Relaxed structures: Na0.5Ag0.5TaO3/KTaO3 on BaTiO3(001)

Each layer is strained to the substrate's lattice, and an alloy is one ordered cell. In a superlattice, the layers' middles were held while the interfaces relaxed.

Bulk Na0.5Ag0.5TaO3, strained in its (001) plane, started from a⁻a⁻c⁻ tilts (Na0.5Ag0.5TaO3), relaxed in r2SCAN:
{"group": "P2/c", "cell": {"a": 5.649, "b": 5.649, "c": 7.753, "beta": 90.01}, "sites": [["Ag", "2f", 0.5, 0.0051, 0.25], ["Na", "2e", 0, 0.4947, 0.25], ["O", "2e", 0, 0.0641, 0.75], ["O", "2f", 0.5, 0.4346, 0.75], ["O", "4g", 0.2465, 0.2538, 0.4678], ["O", "4g", 0.2473, 0.2529, 0.0323], ["Ta", "2a", 0, 0, 0], ["Ta", "2b", 0.5, 0.5, 0]]}

A superlattice of the two layers (6 Ag, 11 K, 7 Na, 72 O and 24 Ta atoms), relaxed in r2SCAN:
120
Lattice="5.649 0 0 0 5.649 0 0 0 47.1347" pbc="T T T"
Ta 2.838 2.823 0.015
Ta 5.625 5.647 0.01
O 4.224 1.402 0.114
O 4.223 4.245 0.115
K 0.002 2.823 2.002
O 2.76 2.823 2.006
O 0.061 5.648 2.005
K 2.815 5.648 2.008
O 1.411 1.412 4.016
O 4.235 1.412 3.976
Ta 2.819 2.824 3.996
O 1.411 4.236 4.016
O 4.235 4.236 3.976
Ta 0.002 5.648 3.994
K 2.825 0 5.987
O 5.639 0 5.987
O 2.833 2.824 5.987
K 5.647 2.824 5.987
Ta 0 0 7.977
O 1.412 1.412 7.977
O 4.237 1.412 7.977
Ta 2.825 2.825 7.977
O 1.412 4.237 7.977
O 4.237 4.237 7.977
O 0 0 9.972
K 2.825 0 9.972
K 0 2.824 9.972
O 2.824 2.824 9.972
Ta 0 0 11.966
O 1.412 1.412 11.966
O 4.237 1.412 11.966
Ta 2.825 2.825 11.966
O 1.412 4.237 11.966
O 4.237 4.237 11.966
O 0 0 13.96
K 2.824 0 13.96
K 0 2.825 13.96
O 2.825 2.825 13.96
O 1.413 1.412 15.943
Ta 2.823 2.825 15.95
O 1.413 4.237 15.943
Ta 0.003 0 15.95
O 4.238 1.413 15.96
O 4.238 4.236 15.96
O 0.028 0 17.943
K 2.826 0 17.945
K 0.006 2.824 17.942
O 2.794 2.824 17.941
Ta 0.003 0 19.935
O 4.238 1.411 19.894
Ta 2.843 2.825 19.932
O 4.238 4.238 19.893
O 1.426 1.4 19.995
O 1.425 4.248 19.994
Na 2.855 0 21.894
K 0.015 2.825 21.907
O 2.944 2.825 21.904
O 5.496 5.648 21.906
O 1.474 1.379 23.714
O 1.474 4.269 23.717
Ta 0.061 0 23.873
Ta 2.848 2.824 23.873
O 4.265 1.413 24.021
O 4.265 4.235 24.023
O 0.309 0.002 25.823
O 2.51 2.822 25.816
Ag 5.633 2.824 25.824
Na 2.856 5.647 25.785
O 4.214 1.393 27.522
O 4.218 4.251 27.518
Ta 2.828 2.824 27.756
Ta 5.645 5.648 27.761
O 1.426 1.396 27.997
O 1.429 4.254 27.993
Na 2.797 0.001 29.691
Ag 0.03 2.824 29.694
O 3.192 2.826 29.695
O 5.284 5.645 29.697
O 1.429 1.397 31.377
O 1.434 4.257 31.38
Ta 0 0 31.629
Ta 2.825 2.825 31.629
O 4.215 1.392 31.878
O 4.22 4.252 31.88
O 0.363 0.003 33.567
O 2.454 2.823 33.567
Ag 5.62 2.824 33.567
Na 2.855 5.647 33.567
O 4.215 1.392 35.256
O 4.22 4.252 35.254
Ta 0 0 35.505
Ta 2.825 2.825 35.505
O 1.429 1.397 35.757
O 1.434 4.257 35.754
Na 2.794 0.002 37.444
Ag 0.029 2.825 37.444
O 3.195 2.826 37.444
O 5.286 5.646 37.444
O 1.43 1.397 39.129
O 1.434 4.257 39.132
Ta 0.001 0.001 39.377
Ta 2.827 2.826 39.379
O 4.217 1.394 39.628
O 4.221 4.253 39.631
O 0.357 0.004 41.313
Na 2.854 0 41.321
O 2.466 2.823 41.315
Ag 5.621 2.823 41.318
O 4.214 1.386 43.036
O 4.234 4.243 43.034
Ta 0.013 0 43.249
Ta 2.822 2.825 43.254
O 1.425 1.406 43.479
O 1.446 4.265 43.476
Na 2.822 0 45.211
Ag 0.023 2.826 45.2
O 3.095 2.824 45.199
O 5.386 5.645 45.196
O 1.416 1.404 47.034
O 1.414 4.241 47.035
